Relaxed point defects in Cd2STe (P3m1)

Each is one defect in a periodic cell, named by the atoms that it adds and removes. Nearby atoms may have rearranged, and its site needn't be the most stable one. Unless it was free, the lattice is the bulk crystal's, which may come from another functional.

One S vacancy (Cd24S11Te12, charge -2), relaxed in r2SCAN:
47
Lattice="8.787 0 -7.2021 -4.3935 7.6097 -7.2021 4.3935 7.6097 7.2021" pbc="T T T"
Te 6.655 8.891 -8.554
Te 4.396 5.08 -8.371
Te 2.241 8.896 -8.397
Cd 6.66 6.385 -7.323
Cd 4.524 10.207 -7.344
Cd 2.185 6.336 -7.231
Cd -2.167 6.4 -7.219
Cd 8.837 2.57 -5.935
S 6.467 6.494 -4.767
S 4.391 10.194 -4.784
S 6.592 13.909 -4.75
S 4.319 2.585 -4.688
S -2.115 6.185 -4.676
S 2.151 6.373 -4.686
S 8.849 10.108 -4.656
S 0.042 10.169 -4.743
Cd -2.382 8.856 -4.364
Cd 8.556 4.858 -4.267
Cd 6.278 1.115 -3.971
Cd 4.383 5.176 -4.012
Cd 2.199 8.93 -4.045
Cd 6.577 8.952 -4.029
Cd 4.378 12.681 -4.048
Cd 8.841 12.653 -4.022
Cd 0.04 5.016 -3.803
Te 8.791 5.126 -1.309
Te 4.376 5.103 -1.159
Te 2.218 8.863 -1.177
Te 6.612 8.885 -1.166
Te 4.387 12.677 -1.189
Te 0.024 12.677 -1.146
Te 2.006 1.368 -1.019
Te 0.034 4.845 -0.963
Te 11.264 9.061 -0.88
Cd 4.349 2.505 -0.097
Cd 10.96 6.416 -0.145
Cd 8.847 10.111 -0.063
Cd 2.136 6.345 0.048
Cd 6.623 6.319 -0.032
Cd 0.001 10.118 -0.016
Cd 4.402 10.137 0.019
S 6.599 6.361 2.519
S 4.432 10.126 2.549
S 2.208 6.4 2.597
Cd 4.378 5.074 3.179
Cd 2.293 8.87 3.399
Cd 6.587 8.861 3.378

One S vacancy (Cd24S11Te12, charge -1, atomic moments summing to 0.5 μB), relaxed in r2SCAN:
47
Lattice="8.787 0 -7.2021 -4.3935 7.6097 -7.2021 4.3935 7.6097 7.2021" pbc="T T T"
Te 6.623 8.876 -8.538
Te 2.251 8.872 -8.368
Te 4.381 5.047 -8.348
Cd 6.627 6.361 -7.312
Cd 4.523 10.228 -7.326
Cd 2.183 6.314 -7.212
Cd -2.217 6.379 -7.189
Cd 8.759 10.125 -7.222
Cd 9.115 2.724 -6.192
S 6.583 6.378 -4.753
S 4.402 10.119 -4.777
S 6.524 13.825 -4.759
S 4.263 2.548 -4.69
S 2.183 6.341 -4.669
S 8.824 10.122 -4.66
S 0.065 10.19 -4.726
S -2.177 6.328 -4.64
Cd 8.851 4.938 -4.288
Cd -2.32 9.018 -4.276
Cd 4.428 5.141 -3.995
Cd 2.204 8.885 -4.035
Cd 6.601 8.869 -4.025
Cd 4.336 12.589 -4.009
Cd 8.821 12.665 -3.989
Cd 0.003 5.077 -3.875
Cd 5.937 0.872 -3.824
Te 8.78 5.114 -1.345
Te 4.38 5.085 -1.157
Te 2.2 8.904 -1.184
Te 6.606 8.876 -1.171
Te 4.358 12.689 -1.161
Te -0.017 12.685 -1.133
Te 2.057 1.345 -1.043
Te 0.04 4.914 -1.021
Te 11.298 9.072 -0.873
Cd 10.916 6.436 -0.153
Cd 4.382 2.503 -0.076
Cd 8.862 10.064 -0.066
Cd 6.619 6.317 -0.045
Cd 2.169 6.388 -0.002
Cd 4.4 10.139 -0.001
S 6.61 6.362 2.513
S 4.37 10.174 2.538
S 2.27 6.454 2.557
Cd 4.414 5.098 3.206
Cd 6.487 8.888 3.318
Cd 2.238 8.928 3.44

One Te vacancy (Cd24S12Te11, charge +2), relaxed in r2SCAN:
47
Lattice="8.787 0 -7.2021 -4.3935 7.6097 -7.2021 4.3935 7.6097 7.2021" pbc="T T T"
Te 2.301 8.757 -8.415
Te 4.348 5.159 -8.337
Cd 0.105 10.095 -7.321
Cd 4.347 2.581 -7.226
Cd 2.109 6.288 -7.117
Cd 6.586 5.903 -7.019
Cd 4.009 10.338 -7.026
S 4.398 2.563 -4.676
S 8.804 2.569 -4.716
S -2.214 6.335 -4.728
Cd -2.181 8.883 -4.68
S 0.031 10.142 -4.736
S 2.197 6.34 -4.611
S 6.609 6.346 -4.593
S 4.382 10.153 -4.594
S 8.802 10.173 -4.572
S 6.591 13.972 -4.626
Cd 6.594 1.305 -4.064
Cd -0.012 5.065 -4.051
Cd 8.843 5.08 -3.971
Cd 2.176 8.859 -3.969
Cd 6.595 8.891 -3.953
Cd 8.78 12.739 -3.961
Cd 4.385 5.064 -3.924
Cd 4.396 12.727 -3.936
Te 0.012 5.177 -1.201
Te -0.144 12.612 -1.214
Te 2.195 1.244 -1.11
Te 8.852 5.047 -1.142
Te 4.429 5.07 -1.107
Te 2.106 8.793 -1.141
Te 6.569 8.88 -1.141
Te 10.951 8.894 -1.104
Te 4.354 12.636 -1.119
Cd -0.024 2.608 -0.096
Cd 2.095 13.86 -0.107
Cd 6.64 6.349 -0.015
Cd 4.334 10.078 -0.018
Cd 2.236 6.284 0.07
Cd 10.974 6.384 0.064
Cd 0.356 10.357 0.2
S 6.612 6.358 2.533
S 4.396 10.145 2.529
S 2.222 6.354 2.582
Cd 4.432 5.075 3.136
Cd 6.606 8.894 3.215
Cd 2.249 8.879 3.283

One Cd vacancy (Cd23S12Te12, charge -2), relaxed in r2SCAN:
47
Lattice="8.787 0 -7.2021 -4.3935 7.6097 -7.2021 4.3935 7.6097 7.2021" pbc="T T T"
Te 6.58 8.863 -8.662
Te 4.394 5.069 -8.324
Te 2.185 8.883 -8.336
Cd 6.584 6.501 -7.255
Cd 4.52 10.036 -7.263
Cd 8.622 10.054 -7.262
Cd 2.182 6.341 -7.205
Cd 6.587 13.928 -7.206
Cd 8.752 2.549 -7.121
Cd 0.007 10.133 -7.12
S 4.335 2.567 -4.652
S 2.184 6.371 -4.656
S 6.552 6.393 -4.688
S 8.778 10.095 -4.694
S 4.464 10.177 -4.695
S 0.18 10.26 -4.653
S 6.623 13.972 -4.658
S 8.635 2.631 -4.649
S -2.192 6.18 -4.649
Cd 6.583 1.338 -3.984
Cd -0.04 5.052 -3.984
Cd 4.372 5.114 -3.996
Cd 8.726 5.061 -3.992
Cd 6.597 8.889 -3.972
Cd 2.232 8.963 -3.99
Cd 8.85 12.637 -3.991
Cd 4.446 12.705 -3.994
Te 2.176 1.257 -1.051
Te 8.771 5.042 -1.124
Te -0.031 5.063 -1.132
Te 4.378 5.054 -1.149
Te 2.171 8.876 -1.122
Te 6.572 8.868 -1.122
Te 10.971 8.867 -1.148
Te -0.002 12.655 -1.138
Te 4.374 12.676 -1.148
Cd 2.172 6.323 -0.004
Cd 6.581 6.314 0.006
Cd 4.363 10.139 0.009
Cd 8.775 10.145 0.005
Cd 2.166 13.91 0.079
S 2.199 6.327 2.545
S 6.65 6.403 2.551
S 4.409 10.1 2.554
Cd 4.466 5.073 3.215
Cd 2.191 8.849 3.207
Cd 6.595 8.894 3.324

One interstitial S atom (Cd24S13Te12, charge -2), relaxed in r2SCAN:
49
Lattice="8.787 0 -7.2021 -4.3935 7.6097 -7.2021 4.3935 7.6097 7.2021" pbc="T T T"
S 4.376 7.592 -12.56
Te 4.407 5.065 -8.43
Te 2.181 8.851 -8.432
Te 6.576 8.885 -8.427
Cd 2.172 6.288 -7.316
Cd 6.625 6.342 -7.308
Cd 4.36 10.166 -7.313
Cd 8.756 10.167 -7.248
Cd 8.8 2.457 -6.992
Cd -2.281 6.358 -6.978
Cd 6.625 13.989 -6.965
S 2.387 6.292 -4.753
S 4.51 2.498 -4.706
S 6.589 6.511 -4.743
S 4.271 10.035 -4.747
S -0.075 10.097 -4.702
S 8.787 10.274 -4.699
S 8.826 3.05 -4.534
S -1.725 6.121 -4.524
S 6.112 13.689 -4.511
Cd 6.811 1.14 -4.098
Cd -2.4 8.755 -4.108
Cd 8.774 12.939 -4.095
Cd 4.552 5.032 -4.03
Cd 2.101 8.794 -4.033
Cd 6.579 9.022 -4.031
Cd 0.354 4.921 -3.938
Cd 8.815 5.452 -3.941
Cd 4.042 12.482 -3.923
Te 2.186 1.227 -1.156
Te 4.391 5.058 -1.183
Te 2.171 8.865 -1.181
Te 6.578 8.88 -1.179
Te -0.04 12.709 -1.152
Te 0.046 4.97 -1.099
Te 8.832 5.159 -1.103
Te 11.009 8.875 -1.15
Te 4.266 12.668 -1.084
Cd 8.804 10.141 -0.052
Cd 4.381 2.499 -0.046
Cd 2.179 6.334 -0.019
Cd 6.583 6.321 -0.022
Cd 4.38 10.132 -0.009
S 6.413 6.305 2.511
S 2.253 6.542 2.51
S 4.535 10.05 2.523
Cd 4.265 5.015 3.23
Cd 6.728 8.812 3.228
Cd 2.218 9.051 3.239

One interstitial S atom (Cd24S13Te12, charge -1, atomic moments summing to 0.7 μB), relaxed in r2SCAN:
49
Lattice="8.787 0 -7.2021 -4.3935 7.6097 -7.2021 4.3935 7.6097 7.2021" pbc="T T T"
S 4.37 7.574 -12.57
Te 4.387 5.076 -8.43
Te 2.178 8.852 -8.436
Te 6.568 8.889 -8.426
Cd 2.168 6.299 -7.295
Cd 6.623 6.339 -7.298
Cd 4.366 10.164 -7.291
Cd -0.007 10.118 -7.232
Cd 8.804 2.464 -6.997
Cd -2.291 6.37 -6.957
Cd 6.635 14.004 -6.964
S 4.507 2.495 -4.702
S 2.384 6.294 -4.744
S 6.589 6.505 -4.739
S 4.271 10.037 -4.739
S -0.081 10.093 -4.695
S 8.787 10.272 -4.696
S 8.828 3.022 -4.531
S -1.734 6.128 -4.51
S 6.126 13.692 -4.51
Cd 6.794 1.145 -4.11
Cd -2.39 8.752 -4.107
Cd 8.78 12.917 -4.092
Cd 4.55 5.032 -4.034
Cd 8.814 5.437 -3.965
Cd 2.101 8.793 -4.031
Cd 6.58 9.016 -4.03
Cd 0.354 4.925 -3.93
Cd 4.042 12.484 -3.941
Te 2.189 1.22 -1.161
Te 4.401 5.051 -1.184
Te 2.177 8.871 -1.181
Te 6.584 8.885 -1.181
Te 11.002 8.874 -1.154
Te -0.045 12.695 -1.168
Te 0.045 4.978 -1.095
Te 8.842 5.146 -1.115
Te 4.241 12.68 -1.101
Cd 2.19 6.337 -0.015
Cd 6.59 6.333 -0.019
Cd 4.394 10.139 -0.01
Cd -0.018 10.155 -0.033
Cd 8.806 10.155 -0.044
S 6.419 6.308 2.509
S 2.252 6.532 2.513
S 4.527 10.06 2.52
Cd 4.269 5.015 3.202
Cd 6.719 8.819 3.212
Cd 2.219 9.044 3.229

One interstitial Te atom (Cd24S12Te13, charge -2), loosely relaxed in r2SCAN:
49
Lattice="8.787 0 -7.2021 -4.3935 7.6097 -7.2021 4.3935 7.6097 7.2021" pbc="T T T"
Te 4.4 7.606 -12.325
Te 4.427 5.038 -8.342
Te 2.139 8.845 -8.348
Te 6.595 8.917 -8.35
Cd 2.173 6.269 -7.301
Cd 6.646 6.35 -7.299
Cd 4.341 10.171 -7.314
Cd 8.802 2.611 -6.981
Cd -2.133 6.283 -6.979
Cd 6.491 13.926 -6.973
S 4.238 9.995 -4.754
S 4.445 2.522 -4.668
S 2.441 6.284 -4.747
S 6.563 6.564 -4.742
S -0.025 10.141 -4.656
S 8.793 10.202 -4.661
S 8.793 3.196 -4.54
S -1.605 6.011 -4.541
S 5.998 13.646 -4.533
Cd 6.589 1.205 -3.986
Cd 0.46 4.847 -3.981
Cd 4.592 5.057 -3.993
Cd 8.809 5.569 -3.985
Cd 2.108 8.746 -3.991
Cd -2.232 8.915 -3.992
Cd 6.531 9.043 -3.998
Cd 3.954 12.434 -3.987
Cd 8.861 12.716 -3.98
Te 4.373 5.047 -1.156
Te 6.595 8.868 -1.157
Te 2.152 1.207 -1.103
Te 0.075 5.044 -1.146
Te 8.761 5.141 -1.15
Te 2.178 8.887 -1.149
Te 11.051 8.868 -1.099
Te 4.328 12.612 -1.149
Te -0.039 12.753 -1.084
Cd 4.33 2.498 -0.005
Cd 6.555 6.318 0.008
Cd 2.195 6.36 0.019
Cd 4.403 10.118 0.022
Cd 8.828 10.099 -0.019
Cd -0.005 10.21 -0.012
S 6.354 6.3 2.53
S 2.276 6.588 2.537
S 4.571 9.99 2.542
Cd 4.228 5.045 3.324
Cd 6.729 8.758 3.303
Cd 2.26 9.066 3.307

One interstitial Te atom (Cd24S12Te13, charge -1, atomic moments summing to 0.7 μB), loosely relaxed in r2SCAN:
49
Lattice="8.787 0 -7.2021 -4.3935 7.6097 -7.2021 4.3935 7.6097 7.2021" pbc="T T T"
Te 4.956 7.013 -12.034
Te 2.138 8.796 -8.348
Te 6.567 8.933 -8.32
Te 4.228 4.986 -8.17
Cd 6.49 6.354 -7.321
Cd 4.297 10.14 -7.261
Cd -2.195 6.401 -7.163
Cd -0.046 10.099 -7.197
Cd 8.772 10.178 -7.179
Cd 8.767 2.535 -7.086
Cd 1.991 6.314 -7.088
Cd 6.547 13.848 -7.092
S -0.742 7.043 -5.065
S 6.615 6.415 -4.756
S 4.269 10.089 -4.712
S 0.112 10.414 -4.684
S 4.551 2.451 -4.616
S 8.822 2.839 -4.592
S 2.507 6.286 -4.605
S 8.704 10.033 -4.633
S 6.163 13.791 -4.601
Cd 6.801 1.121 -3.99
Cd 4.623 4.974 -3.984
Cd 8.792 5.289 -3.987
Cd 2.075 8.79 -4.02
Cd 6.444 8.873 -3.981
Cd 4.031 12.561 -3.978
Cd 0.276 5.063 -3.936
Cd -2.026 9.131 -3.929
Cd 8.231 12.352 -3.723
Te 2.13 1.317 -1.184
Te 4.338 5.031 -1.153
Te 2.124 8.857 -1.162
Te 4.281 12.603 -1.161
Te -0.088 5.028 -1.148
Te 8.726 5.095 -1.142
Te 11.003 8.807 -1.061
Te 6.553 8.861 -1.141
Te -0.031 12.698 -1.13
Cd 2.115 6.316 -0.056
Cd 6.502 6.313 -0.01
Cd 4.336 10.09 0.001
Cd 8.79 10.034 0.059
S 2.176 6.506 2.496
S 6.454 6.461 2.52
S 4.427 10.184 2.541
Cd 6.665 8.964 3.218
Cd 4.291 5.244 3.264
Cd 2.232 8.972 3.312

One interstitial Cd atom (Cd25S12Te12, charge +2), relaxed in r2SCAN:
49
Lattice="8.787 0 -7.2021 -4.3935 7.6097 -7.2021 4.3935 7.6097 7.2021" pbc="T T T"
Cd 4.37 7.589 -9.246
Te 4.39 4.956 -8.305
Te 2.099 8.925 -8.307
Te 6.653 8.907 -8.325
Cd 8.787 2.525 -7.143
Cd 2.098 6.277 -7.145
Cd 6.679 6.271 -7.145
Cd 4.385 10.249 -7.15
Cd 6.583 13.965 -7.137
S 8.804 2.527 -4.592
S 4.35 2.572 -4.636
S 6.609 6.345 -4.634
S -2.21 6.357 -4.606
S 2.202 6.359 -4.635
S 8.807 10.094 -4.62
S 0.056 10.188 -4.639
S 4.417 10.169 -4.637
S 6.634 13.985 -4.586
Cd -2.098 8.928 -4.054
Cd 6.522 1.347 -4.045
Cd 0.012 5.073 -3.953
Cd 4.403 5.118 -3.974
Cd 2.243 8.887 -3.978
Cd 6.582 8.868 -3.965
Cd 8.806 12.59 -4.041
Cd 8.822 5.095 -3.945
Cd 4.403 12.705 -3.95
Te 2.159 1.21 -1.11
Te 0.036 5.035 -1.125
Te 4.418 5.084 -1.145
Te 8.792 5.118 -1.118
Te 2.183 8.821 -1.148
Te 6.516 8.857 -1.14
Te 10.997 8.882 -1.102
Te -0.05 12.677 -1.111
Te 4.346 12.651 -1.124
Cd 2.212 6.31 0.034
Cd 6.587 6.336 0.043
Cd 4.341 10.125 0.034
Cd 2.164 13.905 0.041
Cd 4.159 2.648 0.074
Cd 8.732 9.873 0.077
Cd 0.201 10.231 0.093
S 2.22 6.343 2.565
S 6.613 6.362 2.573
S 4.394 10.159 2.565
Cd 4.423 5.121 3.251
Cd 2.253 8.853 3.263
Cd 6.564 8.881 3.257

Te in place of one Cd atom (Cd23S12Te13, charge +2), loosely relaxed in r2SCAN:
48
Lattice="8.787 0 -7.2021 -4.3935 7.6097 -7.2021 4.3935 7.6097 7.2021" pbc="T T T"
Te 4.432 5.07 -8.347
Te 6.589 8.849 -8.253
Te 2.099 8.862 -8.271
Te 8.706 2.501 -7.317
Cd 4.348 2.581 -7.175
Cd 2.231 6.308 -7.198
Cd 4.345 10.121 -7.196
Cd 8.778 10.179 -7.196
Cd 6.57 6.322 -7.126
Cd -0.011 10.211 -7.085
Cd 6.613 13.896 -7.113
S 4.424 2.533 -4.655
S 2.225 6.346 -4.658
S -2.178 6.374 -4.651
S 8.793 10.174 -4.658
S 6.613 6.331 -4.615
S 0.003 10.163 -4.584
S 4.404 10.159 -4.649
S 6.614 13.98 -4.608
S 8.815 2.539 -4.402
Cd 0.023 5.079 -4.215
Cd 4.406 5.072 -3.985
Cd 2.23 8.89 -3.985
Cd 6.596 8.89 -3.999
Cd 4.41 12.688 -3.982
Cd 8.814 12.699 -3.976
Cd 6.602 1.268 -3.883
Cd 8.788 5.094 -3.874
Cd -2.148 8.878 -3.863
Te -0.002 5.073 -1.264
Te 10.918 8.829 -1.292
Te 2.201 1.289 -1.235
Te 6.624 8.859 -1.153
Te 4.391 5.053 -1.148
Te 8.802 5.09 -1.06
Te 2.125 8.808 -1.142
Te -0.007 12.71 -1.131
Te 4.388 12.712 -1.138
Cd 4.362 10.118 -0.124
Cd 2.246 6.298 0.043
Cd 6.566 6.332 0.016
Cd 2.179 13.924 0.025
S 4.402 10.152 2.454
S 2.188 6.332 2.558
S 6.592 6.348 2.555
Cd 2.203 8.893 2.972
Cd 6.596 8.886 3.011
Cd 4.404 5.098 3.24

Te in place of one Cd atom (Cd23S12Te13, charge +1, atomic moments summing to 0.6 μB), loosely relaxed in r2SCAN:
48
Lattice="8.787 0 -7.2021 -4.3935 7.6097 -7.2021 4.3935 7.6097 7.2021" pbc="T T T"
Te 4.444 5.036 -8.348
Te 2.107 8.866 -8.252
Te 6.531 8.88 -8.272
Cd 2.252 6.294 -7.225
Cd 6.568 6.363 -7.154
Cd -2.198 6.451 -7.239
Cd 4.318 10.168 -7.178
Cd 8.735 10.184 -7.23
Te 8.166 2.766 -7.099
Cd -0.1 10.129 -7.124
Cd 6.639 13.943 -7.123
S 4.47 2.511 -4.674
S 2.275 6.329 -4.673
S -2.127 6.355 -4.688
S 8.827 10.166 -4.689
S 6.667 6.313 -4.638
S 0.064 10.154 -4.604
S 4.446 10.164 -4.635
S 6.662 13.993 -4.609
S 8.904 2.517 -4.4
Cd 0.069 5.035 -4.268
Cd 4.459 5.04 -3.992
Cd 2.277 8.881 -3.976
Cd 6.647 8.873 -4.018
Cd 8.865 12.698 -3.984
Cd 6.67 1.295 -3.855
Cd 8.842 5.056 -3.864
Cd -2.076 8.851 -3.895
Cd 4.456 12.7 -3.944
Te 10.778 8.788 -1.361
Te -0.056 5.132 -1.323
Te 6.533 8.848 -1.182
Te 2.043 1.397 -1.129
Te 4.441 5.019 -1.148
Te 2.082 8.762 -1.14
Te 0.018 12.717 -1.132
Te 4.382 12.697 -1.106
Te 8.799 5.123 -1.045
Cd 4.298 10.097 -0.11
Cd 2.226 6.206 -0.014
Cd 8.667 10.13 0.005
Cd 6.562 6.352 0.051
S 4.46 10.108 2.449
S 2.223 6.301 2.51
S 6.637 6.349 2.58
Cd 2.247 8.869 2.937
Cd 4.44 5.086 3.236
Cd 6.677 8.869 3.239

Cd in place of one S atom (Cd25S11Te12, charge -2), relaxed in r2SCAN:
48
Lattice="8.787 0 -7.2021 -4.3935 7.6097 -7.2021 4.3935 7.6097 7.2021" pbc="T T T"
Te 2.144 8.848 -8.659
Te 4.407 5.087 -8.297
Te 6.606 8.795 -8.327
Cd 2.185 6.426 -7.258
Cd 4.291 10.015 -7.305
Cd 0.046 10.064 -7.265
Cd -2.151 6.364 -7.168
Cd 8.72 10.158 -7.211
Cd 6.581 13.853 -7.175
Cd 6.662 6.307 -7.131
Cd 8.215 2.163 -6.966
S 4.239 2.587 -4.669
S 2.203 6.37 -4.686
S 0.337 10.193 -4.727
S 4.439 10.184 -4.742
S 8.813 10.238 -4.675
Cd 6.645 1.419 -4.618
S -2.051 6.225 -4.627
S 6.543 6.463 -4.602
S 6.623 13.924 -4.647
Cd 9.168 2.747 -4.407
Cd -1.858 8.845 -4.112
Cd 4.399 5.109 -3.989
Cd 6.615 8.973 -4.049
Cd 4.42 12.701 -4.046
Cd 8.855 12.756 -3.954
Cd 0.085 5.031 -3.851
Cd 8.832 5.333 -3.897
Cd 2.379 8.87 -3.927
Te 10.622 8.687 -1.358
Te 6.457 8.86 -1.188
Te 4.39 12.676 -1.17
Te 4.372 5.047 -1.132
Te 2.12 8.776 -1.091
Te 0.034 12.693 -1.14
Te -0.061 4.772 -0.985
Te 8.704 5.047 -0.995
Te 1.989 1.348 -0.936
Cd 2.11 6.191 0.032
Cd 4.303 10.144 -0.008
Cd 8.613 10.148 -0.009
Cd 6.53 6.372 0.074
S 2.329 6.486 2.535
S 4.47 10.178 2.528
S 6.609 6.404 2.612
Cd 2.261 9.001 3.076
Cd 4.435 5.081 3.203
Cd 6.569 8.889 3.426

Cd in place of one S atom (Cd25S11Te12, charge -1, atomic moments summing to 0.5 μB), relaxed in r2SCAN:
48
Lattice="8.787 0 -7.2021 -4.3935 7.6097 -7.2021 4.3935 7.6097 7.2021" pbc="T T T"
Te 2.138 8.834 -8.674
Te 4.403 5.085 -8.303
Te 6.594 8.801 -8.304
Cd 2.182 6.415 -7.259
Cd 4.26 10.011 -7.315
Cd 0.033 10.062 -7.298
Cd -2.148 6.368 -7.176
Cd 8.738 10.168 -7.227
Cd 6.584 13.846 -7.195
Cd 6.662 6.284 -7.15
Cd 8.202 2.151 -6.952
S 4.437 10.161 -4.757
S 4.254 2.572 -4.667
S 2.207 6.364 -4.688
S 0.303 10.187 -4.744
S 8.803 10.236 -4.692
S 6.608 13.895 -4.667
Cd 6.645 1.367 -4.596
S -2.072 6.288 -4.62
S 6.591 6.429 -4.614
Cd 9.179 2.771 -4.377
Cd 4.405 5.1 -3.987
Cd -1.781 8.841 -3.974
Cd 6.616 8.955 -4.038
Cd 4.411 12.681 -4.031
Cd 2.368 8.865 -3.934
Cd 8.841 12.748 -3.947
Cd 0.072 5.055 -3.842
Cd 8.916 5.427 -3.841
Te 10.615 8.687 -1.351
Te 6.452 8.87 -1.192
Te 0.039 12.698 -1.152
Te 4.385 12.674 -1.168
Te 4.377 5.048 -1.14
Te 2.121 8.781 -1.109
Te -0.062 4.757 -0.984
Te 8.7 5.04 -1.006
Te 1.968 1.347 -0.932
Cd 2.108 6.197 -0.005
Cd 4.296 10.146 -0.006
Cd 8.608 10.148 -0.004
Cd 6.523 6.386 0.059
S 2.35 6.5 2.504
S 4.453 10.201 2.53
S 6.612 6.403 2.597
Cd 2.252 9.016 3.092
Cd 4.444 5.085 3.207
Cd 6.556 8.896 3.416

Cd in place of one Te atom (Cd25S12Te11, charge +4), relaxed in r2SCAN:
48
Lattice="8.787 0 -7.2021 -4.3935 7.6097 -7.2021 4.3935 7.6097 7.2021" pbc="T T T"
Cd 6.576 11.37 -10.305
Te 4.281 5.136 -8.302
Te 2.241 8.699 -8.33
Cd 0.056 10.042 -7.256
Cd 4.361 2.591 -7.15
Cd 6.521 5.957 -7.075
Cd 6.615 14.001 -7.115
Cd 2.043 6.223 -7.048
Cd 3.95 10.276 -6.982
Cd -2.181 8.643 -4.979
S -2.228 6.156 -4.777
S 4.446 2.6 -4.602
S 2.136 6.361 -4.551
S 6.418 6.476 -4.647
S -0.089 10.184 -4.612
S 4.327 10.185 -4.561
S 6.648 14 -4.615
S 8.969 2.641 -4.533
S 8.825 10.138 -4.502
Cd -0.002 5.008 -3.982
Cd 8.551 5.374 -4.019
Cd 6.595 1.305 -3.947
Cd 4.289 5.086 -3.862
Cd 2.15 8.87 -3.877
Cd 6.552 8.994 -3.926
Cd 4.508 12.729 -3.907
Cd 8.76 12.689 -3.896
Te -0.202 12.453 -1.262
Te 8.908 4.965 -1.177
Te 0.001 5.17 -1.126
Te 2.155 8.715 -1.07
Te 6.64 8.852 -1.127
Te 4.382 12.486 -1.116
Te 2.144 1.148 -1.023
Te 4.438 5.01 -1.039
Te 10.996 8.916 -0.982
Cd 2.163 13.712 -0.147
Cd 0.013 2.648 0.023
Cd 6.645 6.341 -0.049
Cd 2.242 6.209 0.145
Cd 4.389 9.951 0.068
Cd 0.421 10.256 0.289
S 6.797 6.447 2.5
S 4.424 10.095 2.606
S 2.232 6.278 2.688
Cd 4.706 5.23 3.05
Cd 6.669 8.967 3.259
Cd 2.276 8.891 3.415

Cd in place of one Te atom (Cd25S12Te11, charge -2), loosely relaxed in r2SCAN:
48
Lattice="8.787 0 -7.2021 -4.3935 7.6097 -7.2021 4.3935 7.6097 7.2021" pbc="T T T"
Cd 6.455 9.278 -8.818
Te 2.336 8.926 -8.419
Te 4.708 5.417 -8.195
Cd 2.257 6.378 -7.26
Cd 4.48 2.777 -7.242
Cd 6.679 13.853 -7.224
Cd 4.559 10.137 -7.079
Cd 6.945 7.05 -6.998
Cd 8.411 9.481 -6.787
S 8.703 2.672 -4.884
S -2.224 6.297 -4.852
S 0.134 10.196 -4.875
S 4.39 2.59 -4.679
S 2.198 6.384 -4.707
S 6.622 13.991 -4.666
S 4.417 10.175 -4.559
S 6.585 6.402 -4.514
S 8.8 10.242 -4.387
Cd -2.173 8.898 -4.207
Cd 6.635 1.35 -4.078
Cd -0.027 5.124 -4.076
Cd 4.379 5.13 -4.005
Cd 8.789 5.095 -3.979
Cd 2.187 8.909 -3.967
Cd 4.425 12.727 -3.974
Cd 8.837 12.811 -3.85
Cd 6.602 8.915 -3.799
Te 2.153 1.165 -1.154
Te 4.404 5.101 -1.159
Te -0.103 5.22 -1.24
Te 8.761 5.087 -1.111
Te 10.949 8.815 -1.113
Te 2.042 8.929 -1.105
Te -0.152 12.202 -1.117
Te 4.416 12.71 -1.131
Te 6.592 9.011 -0.97
Cd 4.446 2.488 -0.186
Cd -0.034 2.667 -0.206
Cd 1.985 13.737 -0.173
Cd 2.174 6.336 -0.067
Cd 6.596 6.39 0.026
Cd 4.253 10.156 0.02
S 2.209 6.349 2.506
S 6.583 6.349 2.575
S 4.375 10.153 2.561
Cd 4.383 5.023 3.234
Cd 6.595 8.906 3.204
Cd 2.204 8.865 3.252

Cd in place of one Te atom (Cd25S12Te11, charge +3, atomic moments summing to 0.5 μB), relaxed in r2SCAN:
48
Lattice="8.787 0 -7.2021 -4.3935 7.6097 -7.2021 4.3935 7.6097 7.2021" pbc="T T T"
Cd 6.553 10.76 -9.152
Te 2.272 8.73 -8.411
Te 4.314 5.142 -8.326
Cd 0.054 10.019 -7.287
Cd 4.371 2.575 -7.216
Cd -2.163 6.349 -7.163
Cd 6.556 5.932 -7.052
Cd 2.068 6.254 -7.114
Cd 3.952 10.294 -7.01
S 4.399 2.566 -4.676
S 8.797 2.585 -4.679
S 0.043 10.144 -4.712
S 2.189 6.343 -4.61
S -2.202 6.359 -4.63
S 6.572 6.375 -4.617
S 4.399 10.17 -4.599
S 8.822 10.181 -4.567
S 6.602 13.974 -4.626
Cd -2.179 8.882 -4.256
Cd 6.58 1.314 -4.054
Cd 8.779 5.136 -4.072
Cd 0.008 5.049 -4.002
Cd 2.201 8.861 -3.974
Cd 6.609 8.907 -3.981
Cd 4.365 5.066 -3.941
Cd 4.423 12.732 -3.937
Cd 8.782 12.737 -3.934
Te 2.169 1.22 -1.155
Te 0.004 5.149 -1.16
Te 8.84 5.059 -1.165
Te 6.606 8.868 -1.166
Te -0.074 12.62 -1.209
Te 4.417 4.99 -1.116
Te 2.138 8.739 -1.149
Te 10.974 8.903 -1.103
Te 4.317 12.59 -1.119
Cd 0.014 2.583 -0.053
Cd 6.505 6.384 0.004
Cd 4.353 10.033 -0.011
Cd 2.242 6.234 0.075
Cd 11.002 6.423 0.075
Cd 0.44 10.306 0.225
S 6.647 6.37 2.522
S 4.396 10.144 2.525
S 2.237 6.328 2.598
Cd 4.492 5.09 3.065
Cd 6.609 8.916 3.197
Cd 2.264 8.869 3.286
